Relaxed structures from a DFT study of gaseous BiMe2; name: dimethylbismuth

They can include metastable forms and fragments. An ion may have rearranged or come apart. Learned potentials proposed many of the starting structures.

The neutral form of BiMe2 (1 Bi, 2 C and 6 H atoms, doublet), relaxed in ωB97X-D3(BJ):
9
pbc="F F F"
Bi -0.091 -0.532 1.457
C 0.388 -1.477 -0.516
H -0.461 -1.356 -1.191
H 0.598 -2.538 -0.383
H 1.261 -0.985 -0.95
C -0.388 1.477 0.514
H -1.189 1.415 -0.224
H 0.533 1.783 0.017
H -0.652 2.213 1.275

The cation of BiMe2 (1 Bi, 2 C and 6 H atoms, charge +1, singlet), relaxed in ωB97X-D3(BJ):
9
pbc="F F F"
Bi -0.076 -0.508 1.415
C 0.397 -1.467 -0.496
H -0.431 -1.288 -1.187
H 0.57 -2.534 -0.369
H 1.288 -0.981 -0.903
C -0.399 1.461 0.513
H -1.225 1.373 -0.198
H 0.5 1.735 -0.046
H -0.625 2.208 1.271

The anion of BiMe2 (1 Bi, 2 C and 6 H atoms, charge -1, singlet), relaxed in ωB97X-D3(BJ):
9
pbc="F F F"
Bi -0.081 -0.54 1.502
C 0.394 -1.494 -0.526
H -0.463 -1.413 -1.199
H 0.622 -2.554 -0.372
H 1.262 -1.011 -0.982
C -0.393 1.501 0.508
H -1.193 1.445 -0.234
H 0.528 1.839 0.027
H -0.676 2.227 1.276
